Relaxed structures: F-43m BN(110) on F-43m SiC(100)

6 cells of BN(110) on 6 of SiC(100), with [1-1-2] along [001]; the film is strained by +4.3% and −1.6% in the plane and +0.1% along its normal. The learned potential PET-MAD placed the film on the substrate, for up to three pairs of terminations. DFT then relaxed up to 6 Å on each side of the interface, with the rest of the substrate held and the rest of the film rigid, and the same atoms of each slab alone.

The interface (B66C54N66Si54), relaxed in r2SCAN+rVV10:
240
Lattice="3.0762 3.0762 0 -9.2285 9.2285 0 0 0 48" pbc="T T F"
C -1.539 3.111 7.345
C -4.616 6.187 7.345
C -7.692 9.264 7.345
Si -2.813 3.08 8.504
Si -0.267 3.081 8.502
Si -5.89 6.156 8.504
Si -3.343 6.157 8.502
Si -8.966 9.232 8.504
Si -6.419 9.233 8.502
C -0.004 1.541 9.553
C -3.08 4.617 9.553
C 0.003 4.617 9.553
C -6.156 7.693 9.553
C -3.073 7.693 9.553
C -6.149 10.769 9.553
Si 1.538 1.551 10.651
Si -1.538 4.627 10.651
Si 1.539 4.606 10.653
Si -4.614 7.704 10.651
Si -1.537 7.682 10.653
Si -4.614 10.758 10.653
C -1.54 3.078 11.726
C 1.538 3.078 11.731
C -4.616 6.154 11.726
C -1.538 6.154 11.731
C -7.692 9.23 11.726
C -4.614 9.23 11.731
Si 0 0 12.823
Si -3.076 3.077 12.823
Si -0.002 3.076 12.822
Si -6.152 6.153 12.823
Si -3.078 6.153 12.822
Si -6.154 9.229 12.822
C 0 1.538 13.901
C -3.076 4.614 13.901
C 0 4.614 13.901
C -6.152 7.69 13.901
C -3.076 7.69 13.901
C -6.152 10.767 13.901
Si -1.538 1.538 14.989
Si 1.538 1.538 14.989
Si -4.614 4.614 14.989
Si -1.538 4.614 14.989
Si -7.69 7.69 14.989
Si -4.614 7.69 14.989
C -1.538 3.076 16.076
C 1.538 3.076 16.076
C -4.614 6.152 16.076
C -1.538 6.152 16.076
C -7.69 9.229 16.076
C -4.614 9.229 16.076
Si 0 0 17.164
Si -3.076 3.076 17.164
Si 0 3.076 17.164
Si -6.152 6.152 17.164
Si -3.076 6.152 17.164
Si -6.152 9.229 17.164
C 0 1.538 18.252
C -3.076 4.614 18.252
C 0 4.614 18.252
C -6.152 7.69 18.252
C -3.076 7.69 18.252
C -6.152 10.767 18.252
Si -1.538 1.538 19.339
Si 1.538 1.538 19.339
Si -4.614 4.614 19.339
Si -1.538 4.614 19.339
Si -7.69 7.69 19.339
Si -4.614 7.69 19.339
C -1.538 3.076 20.427
C 1.538 3.076 20.427
C -4.614 6.152 20.427
C -1.538 6.152 20.427
C -7.69 9.229 20.427
C -4.614 9.229 20.427
Si -3.084 3.093 21.535
Si -0.017 3.094 21.496
Si -6.133 6.148 21.531
Si -3.058 6.168 21.545
Si -6.147 9.201 21.505
Si -6.161 12.288 21.486
C -0.074 1.539 22.503
C -0.027 4.628 22.607
C -6.094 7.666 22.635
C -6.156 10.726 22.553
C -3.061 4.648 22.658
C -3.037 7.715 22.671
Si 1.444 1.52 23.528
Si -4.603 10.738 23.635
Si 1.521 4.604 23.67
Si -1.516 4.596 23.76
Si -4.565 4.67 23.785
Si -4.552 7.718 23.79
C -7.812 9.223 24.529
C 1.448 3.016 24.607
C -1.508 3.009 24.839
C -1.441 6.21 24.812
C -4.585 9.233 24.898
C -4.53 6.249 25.031
Si -6.39 9.525 25.635
Si -6.277 11.943 25.603
Si 0.097 2.854 25.87
Si -3.021 3.021 25.99
Si -2.784 6.121 26.025
Si -6.135 6.564 26.049
C 0.091 1.144 26.608
C -2.813 4.595 26.935
C -6.79 8.158 26.894
B -0.302 3.124 27.846
N -5.263 6.211 27.779
N -0.778 1.662 27.933
N -1.552 4.3 27.921
B -4.152 4.946 27.915
B -0.791 5.598 27.865
N -1.904 6.763 27.876
N -5.823 8.646 27.943
B -5.085 10.666 27.907
B 0.347 0.571 28.019
N -6.314 11.435 28.013
B -4.882 7.58 28.184
B 1.953 2.051 29.146
N 0.686 3.227 29.122
B 1.322 4.586 29.111
B -2.277 4.08 29.227
N -3.402 5.221 29.247
N 0.164 5.744 29.151
B -2.731 6.614 29.17
N -3.844 7.801 29.19
B -6.754 8.741 29.231
B -3.226 9.216 29.183
N -7.891 9.888 29.191
N -4.335 10.384 29.205
N -0.812 1.655 30.439
B -0.167 3.057 30.43
B -0.684 5.607 30.45
B 0.37 0.519 30.46
N -1.334 4.207 30.465
B -4.265 5.101 30.479
N -5.417 6.277 30.457
N -1.841 6.777 30.461
B -4.772 7.685 30.505
N -5.898 8.848 30.484
B -5.275 10.268 30.472
N -6.426 11.42 30.478
B 1.895 2.042 31.738
N 0.737 3.197 31.738
B -2.207 4.092 31.738
B 1.382 4.605 31.738
N -3.364 5.248 31.738
N 0.224 5.761 31.738
B -2.719 6.656 31.738
N -3.877 7.812 31.738
B -6.821 8.707 31.738
B -3.232 9.219 31.738
N -7.979 9.863 31.738
N -4.39 10.375 31.738
B 0.357 0.503 33.016
N -0.801 1.659 33.016
B -0.156 3.067 33.016
N -1.314 4.223 33.016
B -4.258 5.118 33.016
B -0.669 5.63 33.016
N -5.415 6.274 33.016
N -1.826 6.786 33.016
B -4.77 7.681 33.016
N -5.928 8.837 33.016
B -5.283 10.245 33.016
N -6.441 11.401 33.016
B 1.895 2.042 34.293
N 0.737 3.197 34.293
B -2.207 4.092 34.293
B 1.382 4.605 34.293
N -3.364 5.248 34.293
N 0.224 5.761 34.293
B -2.719 6.656 34.293
N -3.877 7.812 34.293
B -6.821 8.707 34.293
B -3.232 9.219 34.293
N -7.979 9.863 34.293
N -4.39 10.375 34.293
B 0.357 0.503 35.57
N -0.801 1.659 35.57
B -0.156 3.067 35.57
N -1.314 4.223 35.57
B -4.258 5.118 35.57
B -0.669 5.63 35.57
N -5.415 6.274 35.57
N -1.826 6.786 35.57
B -4.77 7.681 35.57
N -5.928 8.837 35.57
B -5.283 10.245 35.57
N -6.441 11.401 35.57
B 1.895 2.042 36.848
N 0.737 3.197 36.848
B -2.207 4.092 36.848
B 1.382 4.605 36.848
N -3.364 5.248 36.848
N 0.224 5.761 36.848
B -2.719 6.656 36.848
N -3.877 7.812 36.848
B -6.821 8.707 36.848
B -3.232 9.219 36.848
N -7.979 9.863 36.848
N -4.39 10.375 36.848
B 0.352 0.504 38.099
N -0.803 1.659 38.115
B -0.16 3.067 38.099
N -1.316 4.222 38.115
B -4.262 5.118 38.099
B -0.673 5.631 38.099
N -5.417 6.273 38.115
N -1.828 6.786 38.115
B -4.774 7.682 38.099
N -5.93 8.837 38.115
B -5.287 10.245 38.099
N -6.443 11.4 38.115
B 1.891 2.041 39.441
N 0.759 3.197 39.424
B -2.211 4.092 39.441
B 1.378 4.604 39.441
N -3.343 5.248 39.424
N 0.246 5.761 39.424
B -2.723 6.655 39.441
N -3.856 7.812 39.424
B -6.825 8.706 39.441
B -3.236 9.219 39.441
N -7.957 9.862 39.424
N -4.368 10.375 39.424
B 0.162 0.476 40.441
B -0.351 3.039 40.441
B -4.452 5.09 40.441
B -0.863 5.603 40.441
B -4.965 7.654 40.441
B -5.478 10.217 40.441
N -0.731 1.646 40.656
N -1.244 4.21 40.656
N -5.345 6.26 40.656
N -1.756 6.773 40.656
N -5.858 8.824 40.656
N -6.37 11.387 40.656

The interface (B66C54N66Si54), relaxed in r2SCAN+rVV10:
240
Lattice="3.0762 3.0762 0 -9.2285 9.2285 0 0 0 48" pbc="T T F"
Si 1.528 1.548 6.928
Si -1.548 4.625 6.928
Si -4.624 7.701 6.928
C 1.538 2.413 8.57
C -1.538 3.746 8.567
C -1.538 5.489 8.57
C -4.614 6.822 8.567
C -4.614 8.565 8.57
C -7.69 9.898 8.567
Si 0 0.004 9.508
Si -3.076 3.081 9.508
Si -0.001 3.078 9.508
Si -6.152 6.157 9.508
Si -3.078 6.155 9.508
Si -6.154 9.231 9.508
C -0.082 1.541 10.613
C -3.158 4.617 10.613
C 0.082 4.617 10.612
C -6.234 7.693 10.613
C -2.994 7.693 10.612
C -6.071 10.769 10.612
Si -1.538 1.54 11.744
Si 1.538 1.54 11.674
Si -4.615 4.616 11.744
Si -1.539 4.617 11.674
Si -7.691 7.692 11.744
Si -4.615 7.693 11.674
C -1.538 3.093 12.794
C 1.538 3.063 12.794
C -1.538 6.139 12.794
C -4.615 6.169 12.794
C -7.691 9.245 12.794
C -4.615 9.216 12.794
Si 0 0 13.88
Si -3.076 3.076 13.88
Si 0 3.076 13.88
Si -6.152 6.152 13.88
Si -3.076 6.152 13.88
Si -6.152 9.229 13.88
C 0 1.538 14.967
C -3.076 4.614 14.967
C 0 4.614 14.967
C -6.152 7.69 14.967
C -3.076 7.69 14.967
C -6.152 10.767 14.967
Si -1.538 1.538 16.055
Si 1.538 1.538 16.055
Si -4.614 4.614 16.055
Si -1.538 4.614 16.055
Si -7.69 7.69 16.055
Si -4.614 7.69 16.055
C -1.538 3.076 17.142
C 1.538 3.076 17.142
C -4.614 6.152 17.142
C -1.538 6.152 17.142
C -7.69 9.229 17.142
C -4.614 9.229 17.142
Si 0 0 18.23
Si -3.076 3.076 18.23
Si 0 3.076 18.23
Si -6.152 6.152 18.23
Si -3.076 6.152 18.23
Si -6.152 9.229 18.23
C 0 1.538 19.318
C -3.076 4.614 19.318
C 0 4.614 19.318
C -6.152 7.69 19.318
C -3.076 7.69 19.318
C -6.152 10.767 19.318
Si -1.538 1.538 20.405
Si 1.538 1.538 20.405
Si -4.614 4.614 20.405
Si -1.538 4.614 20.405
Si -7.69 7.69 20.405
Si -4.614 7.69 20.405
C -1.523 3.101 21.444
C 1.553 3.054 21.462
C -4.628 6.165 21.535
C -1.572 6.185 21.471
C -7.675 9.188 21.508
C -4.618 9.211 21.558
Si 0.021 3.067 22.516
Si -3.076 3.152 22.463
Si -3.083 6.213 22.614
Si -6.153 12.215 22.565
Si -6.176 9.17 22.674
Si -3.077 9.22 22.684
C 0.042 4.726 23.431
C -0.006 1.454 23.538
C -3.067 4.649 23.628
C -6.237 10.711 23.76
C -6.167 7.621 23.852
C -3.038 7.696 23.853
Si -1.444 4.632 24.491
Si -1.54 1.583 24.551
Si 1.35 1.512 24.813
Si -4.455 4.573 24.87
Si -4.744 10.703 24.923
Si -4.596 7.675 25.001
C -0.899 3.125 25.416
C 0.766 3.173 25.506
C -1.261 5.993 25.775
C -8.021 9.184 25.894
C -4.376 6.125 26.186
C -4.816 9.142 26.159
Si -0.12 4.324 26.599
Si -6.524 9.14 26.731
Si -2.653 6.199 26.913
B -5.234 6.165 27.54
N -5.902 7.461 28.108
N -2.334 7.76 28.101
B -5.138 8.79 28.235
N 2.323 3.309 28.33
N -6.31 9.995 28.264
N -1.287 2.733 28.382
B -0.748 4.151 28.388
N -1.859 5.401 28.368
B -5.93 11.456 28.404
B -0.362 1.614 28.52
B -1.312 6.765 28.587
B -6.74 7.284 29.446
N 0.779 1.763 29.526
B 1.376 3.175 29.528
B -3.231 7.722 29.528
N -7.917 8.452 29.477
N -4.283 8.933 29.466
B -7.297 9.852 29.516
B -2.192 2.624 29.559
N -3.342 3.831 29.571
N 0.217 4.324 29.59
B -2.77 5.272 29.619
N -3.829 6.362 29.59
N 2.299 3.301 30.84
B -4.732 6.25 30.788
N -5.89 7.423 30.782
N -2.308 7.919 30.814
B -5.239 8.815 30.801
N -6.399 9.978 30.802
B -5.766 11.387 30.825
B -0.14 1.631 30.852
N -1.297 2.784 30.858
B -0.649 4.188 30.852
N -1.801 5.35 30.857
B -1.179 6.76 30.877
N 0.767 1.767 32.101
B -2.176 2.662 32.101
B 1.412 3.175 32.101
N -3.334 3.818 32.101
N 0.255 4.331 32.101
B -2.689 5.225 32.101
N -3.847 6.381 32.101
B -6.791 7.276 32.101
B -3.202 7.789 32.101
N -7.948 8.432 32.101
N -4.359 8.945 32.101
B -7.303 9.84 32.101
B -0.126 1.637 33.378
N -1.283 2.793 33.378
N 2.306 3.305 33.378
B -0.638 4.2 33.378
N -1.796 5.356 33.378
B -4.74 6.251 33.378
B -1.151 6.763 33.378
N -5.897 7.407 33.378
N -2.309 7.92 33.378
B -5.253 8.814 33.378
N -6.41 9.97 33.378
B -5.765 11.378 33.378
N 0.767 1.767 34.655
B -2.176 2.662 34.655
B 1.412 3.175 34.655
N -3.334 3.818 34.655
N 0.255 4.331 34.655
B -2.689 5.225 34.655
N -3.847 6.381 34.655
B -6.791 7.276 34.655
B -3.202 7.789 34.655
N -7.948 8.432 34.655
N -4.359 8.945 34.655
B -7.303 9.84 34.655
B -0.126 1.637 35.933
N -1.283 2.793 35.933
N 2.306 3.305 35.933
B -0.638 4.2 35.933
N -1.796 5.356 35.933
B -4.74 6.251 35.933
B -1.151 6.763 35.933
N -5.897 7.407 35.933
N -2.309 7.92 35.933
B -5.253 8.814 35.933
N -6.41 9.97 35.933
B -5.765 11.378 35.933
N 0.767 1.767 37.21
B -2.176 2.662 37.21
B 1.412 3.175 37.21
N -3.334 3.818 37.21
N 0.255 4.331 37.21
B -2.689 5.225 37.21
N -3.847 6.381 37.21
B -6.791 7.276 37.21
B -3.202 7.789 37.21
N -7.948 8.432 37.21
N -4.359 8.945 37.21
B -7.303 9.84 37.21
B -0.13 1.637 38.461
N -1.285 2.792 38.477
N 2.304 3.305 38.477
B -0.642 4.201 38.461
N -1.798 5.356 38.477
B -4.744 6.251 38.461
B -1.155 6.764 38.461
N -5.9 7.406 38.477
N -2.311 7.919 38.477
B -5.257 8.815 38.461
N -6.412 9.97 38.477
B -5.769 11.378 38.461
N 0.789 1.767 39.787
B -2.18 2.662 39.804
B 1.409 3.174 39.804
N -3.312 3.818 39.787
N 0.276 4.33 39.787
B -2.693 5.225 39.804
N -3.825 6.381 39.787
B -6.794 7.276 39.804
B -3.206 7.788 39.804
N -7.927 8.432 39.787
N -4.338 8.945 39.787
B -7.307 9.839 39.804
B -0.32 1.609 40.803
B -0.833 4.173 40.803
B -4.935 6.223 40.803
B -1.346 6.736 40.803
B -5.447 8.787 40.803
B -5.96 11.35 40.803
N -1.213 2.779 41.018
N 2.376 3.292 41.018
N -1.726 5.343 41.018
N -5.827 7.393 41.018
N -2.239 7.906 41.018
N -6.34 9.957 41.018
